Relaxed crystal structures

DyThAsS2 (Pnma), relaxed in r2SCAN:
{"group": "Pnma", "cell": {"a": 11.016, "b": 4.057, "c": 10.603}, "sites": [["Dy", "4c", 0.0055, 0.25, 0.1851], ["Th", "4c", 0.1917, 0.25, 0.508], ["S", "4c", 0.1176, 0.25, 0.9495], ["S", "4c", 0.276, 0.25, 0.2015], ["As", "4c", 0.4486, 0.25, 0.8661]]}

DyThAsS2 (Pnma), no spin, relaxed in r2SCAN:
{"group": "Pnma", "cell": {"a": 10.973, "b": 4.008, "c": 10.722}, "sites": [["Dy", "4c", 0.0105, 0.25, 0.1855], ["Th", "4c", 0.1947, 0.25, 0.5034], ["As", "4c", 0.1213, 0.25, 0.9405], ["S", "4c", 0.2721, 0.25, 0.1995], ["S", "4c", 0.4543, 0.25, 0.8727]]}

DyLuS3 (Pnma), relaxed in r2SCAN:
{"group": "Pnma", "cell": {"a": 10.529, "b": 3.833, "c": 10.298}, "sites": [["Lu", "4c", 0.0095, 0.25, 0.1875], ["Dy", "4c", 0.1942, 0.25, 0.5014], ["S", "4c", 0.1156, 0.25, 0.9451], ["S", "4c", 0.2713, 0.25, 0.1978], ["S", "4c", 0.4559, 0.25, 0.8708]]}

Dy2NiSi2 (Immm), relaxed in r2SCAN:
{"group": "Immm", "cell": {"a": 3.874, "b": 5.49, "c": 8.84}, "sites": [["Dy", "4j", 0.5, 0, 0.3013], ["Ni", "2a", 0, 0, 0], ["Si", "4h", 0, 0.2654, 0.5]]}

DyCoSi3 (I4mm), relaxed in r2SCAN:
{"group": "I4mm", "cell": {"a": 4.03, "c": 9.469}, "sites": [["Dy", "2a", 0, 0, 0], ["Co", "2a", 0, 0, 0.6562], ["Si", "2a", 0, 0, 0.4247], ["Si", "4b", 0, 0.5, 0.2577]]}

DyCoSi3 (P-6m2), relaxed in r2SCAN:
{"group": "P-6m2", "cell": {"a": 5.004, "c": 3.62}, "sites": [["Dy", "1a", 0, 0, 0], ["Co", "1c", "1/3", "2/3", 0], ["Si", "3k", 0.5029, 0.4971, 0.5]]}

CaDy2ThS6 (P21/m), relaxed in r2SCAN:
{"group": "P2_1/m", "cell": {"a": 10.775, "b": 3.979, "c": 10.543, "beta": 89.97}, "sites": [["Dy", "2e", 0.006, 0.25, 0.1736], ["Dy", "2e", 0.5123, 0.25, 0.3023], ["Th", "2e", 0.1963, 0.25, 0.4907], ["Ca", "2e", 0.6862, 0.25, 0.9796], ["S", "2e", 0.1189, 0.25, 0.9414], ["S", "2e", 0.6106, 0.25, 0.553], ["S", "2e", 0.2621, 0.25, 0.2181], ["S", "2e", 0.7806, 0.25, 0.3174], ["S", "2e", 0.4478, 0.25, 0.8642], ["S", "2e", 0.9594, 0.25, 0.6297]]}
